Relaxed structures: Cmce P(010) on Pbcn CaB2O4(101)

4 cells of P(010) on 1 of CaB2O4(101), with [001] along [010]; the film is strained by −0.2% and −4.6% in the plane and −0.1% along its normal. The learned potential PET-MAD placed the film on the substrate, for up to three pairs of terminations. DFT then relaxed up to 6 Å on each side of the interface, with the rest of the substrate held and the rest of the film rigid, and the same atoms of each slab alone.

The interface (B28Ca14O56P80), relaxed in r2SCAN+rVV10:
178
Lattice="4.2764 0 0 0 13.1272 0 0 0 57.6" pbc="T T F"
O 3.663 6.215 6.603
B 0.723 5.918 6.817
O 1.166 4.683 6.897
O 1.518 7.074 7.032
B 2.885 7.028 7.362
O 3.317 10.489 7.669
Ca 0.979 9.235 7.981
Ca 1.176 2.989 8.164
B 2.902 11.543 8.316
O 3.294 7.836 8.361
O 1.512 11.686 8.524
B 0.757 12.793 8.842
O 3.654 12.578 8.909
O 1.196 0.895 9.122
O 3.216 3.162 9.2
B 3.607 4.308 9.77
O 0.71 4.459 9.896
O 2.848 5.352 10.236
O 0.983 9.19 10.268
B 1.469 5.499 10.409
Ca 3.1 1.228 10.591
Ca 3.302 7.852 10.617
O 1.035 6.563 11.046
B 1.421 10.18 11.022
O 2.803 10.267 11.242
B 3.558 11.356 11.636
O 0.665 11.145 11.681
O 1.146 1.693 11.911
O 3.12 12.551 12.01
B 0.715 2.87 12.346
O 3.605 3.088 12.312
O 1.467 3.96 12.77
B 2.853 4.056 12.969
O 3.289 7.718 12.959
Ca 0.975 6.386 13.34
Ca 1.163 12.95 13.34
O 3.289 5.054 13.721
B 2.853 8.716 13.711
O 1.467 8.812 13.91
B 0.715 9.903 14.334
O 3.605 9.684 14.368
O 3.126 0.265 14.653
O 1.151 11.088 14.729
B 3.561 1.45 15.048
O 0.671 1.669 15.014
O 2.809 2.541 15.472
B 1.423 2.637 15.671
O 0.988 6.299 15.661
Ca 3.301 4.967 16.042
Ca 3.114 11.531 16.042
O 0.988 3.635 16.423
B 1.423 7.297 16.413
O 2.809 7.393 16.612
B 3.561 8.483 17.036
O 0.671 8.265 17.07
O 3.126 9.669 17.431
O 1.151 11.973 17.355
O 3.605 0.25 17.716
B 0.715 0.031 17.75
O 1.467 1.122 18.174
B 2.853 1.218 18.373
O 3.289 4.88 18.363
Ca 0.975 3.548 18.744
Ca 1.163 10.111 18.744
O 3.289 2.216 19.125
B 2.853 5.878 19.115
O 1.467 5.974 19.314
B 0.715 7.064 19.738
O 3.605 6.846 19.772
O 3.117 10.53 20.064
O 1.149 8.244 20.16
B 3.557 11.72 20.443
O 0.666 11.927 20.407
O 2.804 12.813 20.84
O 1.004 3.424 21.053
B 1.421 12.894 21.064
Ca 3.311 2.082 21.437
Ca 3.107 8.718 21.461
B 1.433 4.478 21.717
O 0.985 0.752 21.826
O 2.812 4.604 21.927
O 0.674 5.52 22.241
B 3.568 5.665 22.375
O 3.174 6.827 22.916
O 1.17 9.103 22.857
O 3.619 10.518 23.14
B 0.725 10.313 23.198
O 1.481 11.403 23.57
O 3.316 1.953 23.686
B 2.872 11.516 23.792
Ca 1.132 7.103 23.951
Ca 0.984 0.649 24.14
B 2.891 2.965 24.44
O 3.296 12.525 24.506
O 1.509 2.993 24.711
O 3.653 3.968 24.97
B 0.754 4.162 24.971
O 1.257 5.362 25.141
P 2.046 0.717 27.64
P 2.017 7.263 27.633
P 3.476 8.901 27.624
P 2.04 10.565 27.591
P 3.511 12.202 27.641
P 3.49 2.363 27.711
P 2.006 3.983 27.733
P 3.474 5.617 27.658
P 1.355 10.556 29.739
P 1.351 0.689 29.781
P 4.168 2.334 29.844
P 4.141 5.647 29.808
P 1.337 7.281 29.777
P 4.163 8.926 29.761
P 4.154 12.183 29.791
P 1.342 4.001 29.867
P 3.474 0.71 32.985
P 2.012 2.35 32.997
P 3.474 3.992 32.985
P 2.012 5.632 32.997
P 3.474 7.274 32.985
P 2.012 8.914 32.997
P 3.474 10.556 32.985
P 2.012 12.196 32.997
P 4.151 0.712 35.125
P 1.335 2.355 35.137
P 4.151 3.993 35.125
P 1.335 5.637 35.137
P 4.151 7.275 35.125
P 1.335 8.919 35.137
P 4.151 10.557 35.125
P 1.335 12.201 35.137
P 2.012 0.71 38.324
P 3.474 2.351 38.312
P 2.012 3.991 38.324
P 3.474 5.633 38.312
P 2.012 7.273 38.324
P 3.474 8.915 38.312
P 2.012 10.555 38.324
P 3.474 12.197 38.312
P 1.335 0.715 40.463
P 4.151 2.352 40.451
P 1.335 3.996 40.463
P 4.151 5.634 40.451
P 1.335 7.278 40.463
P 4.151 8.916 40.451
P 1.335 10.56 40.463
P 4.151 12.198 40.451
P 3.474 0.71 43.639
P 3.474 3.992 43.639
P 3.474 7.274 43.639
P 3.474 10.556 43.639
P 2.012 2.35 43.65
P 2.012 5.632 43.65
P 2.012 8.914 43.65
P 2.012 12.196 43.65
P 4.151 0.712 45.778
P 1.335 2.355 45.79
P 4.151 3.993 45.778
P 1.335 5.637 45.79
P 4.151 7.275 45.778
P 1.335 8.919 45.79
P 4.151 10.557 45.778
P 1.335 12.201 45.79
P 3.434 2.356 48.947
P 3.434 5.637 48.947
P 3.434 8.919 48.947
P 3.434 12.201 48.947
P 1.973 0.715 48.959
P 1.973 3.997 48.959
P 1.973 7.279 48.959
P 1.973 10.561 48.959
P 1.291 0.717 51.081
P 4.112 2.358 51.07
P 1.291 3.999 51.081
P 4.112 5.64 51.07
P 1.291 7.281 51.081
P 4.112 8.922 51.07
P 1.291 10.563 51.081
P 4.112 12.204 51.07

The strained slab of Cmce P(010) alone (P80), relaxed in r2SCAN+rVV10:
80
Lattice="4.2764 0 0 0 13.1272 0 0 0 38.4" pbc="T T F"
P 2.011 0.726 7.483
P 3.47 2.368 7.477
P 2.01 4.008 7.483
P 3.471 5.648 7.476
P 2.012 7.289 7.483
P 3.469 8.931 7.476
P 2.011 10.573 7.483
P 3.471 12.213 7.476
P 1.335 0.726 9.63
P 4.146 2.367 9.624
P 1.335 4.008 9.631
P 4.146 5.648 9.624
P 1.336 7.288 9.63
P 4.148 8.931 9.623
P 1.336 10.572 9.63
P 4.146 12.212 9.623
P 3.516 0.724 12.798
P 2.054 2.364 12.81
P 3.516 4.006 12.798
P 2.054 5.646 12.81
P 3.516 7.288 12.798
P 2.054 8.928 12.81
P 3.516 10.569 12.798
P 2.054 12.21 12.81
P 4.193 0.725 14.938
P 1.377 2.369 14.949
P 4.193 4.007 14.938
P 1.377 5.651 14.949
P 4.193 7.289 14.938
P 1.377 8.933 14.949
P 4.193 10.571 14.938
P 1.377 12.215 14.949
P 2.054 0.724 18.136
P 3.516 2.365 18.125
P 2.054 4.005 18.136
P 3.516 5.647 18.125
P 2.054 7.287 18.136
P 3.516 8.929 18.125
P 2.054 10.569 18.136
P 3.516 12.21 18.125
P 1.377 0.728 20.276
P 4.193 2.366 20.264
P 1.377 4.01 20.276
P 4.193 5.648 20.264
P 1.377 7.292 20.276
P 4.193 8.93 20.264
P 1.377 10.574 20.276
P 4.193 12.212 20.264
P 3.516 0.724 23.451
P 2.054 2.364 23.463
P 3.516 4.006 23.451
P 2.054 5.646 23.463
P 3.516 7.288 23.451
P 2.054 8.928 23.463
P 3.516 10.569 23.451
P 2.054 12.21 23.463
P 4.193 0.725 25.591
P 1.377 2.369 25.603
P 4.193 4.007 25.591
P 1.377 5.651 25.603
P 4.193 7.289 25.591
P 1.377 8.933 25.603
P 4.193 10.571 25.591
P 1.377 12.215 25.603
P 2.015 0.729 28.772
P 3.476 2.37 28.76
P 2.015 4.011 28.772
P 3.476 5.651 28.76
P 2.015 7.293 28.772
P 3.476 8.933 28.76
P 2.015 10.575 28.772
P 3.476 12.215 28.76
P 1.333 0.731 30.894
P 4.154 2.372 30.882
P 1.333 4.013 30.894
P 4.154 5.654 30.882
P 1.333 7.295 30.894
P 4.154 8.936 30.882
P 1.333 10.577 30.894
P 4.154 12.218 30.882
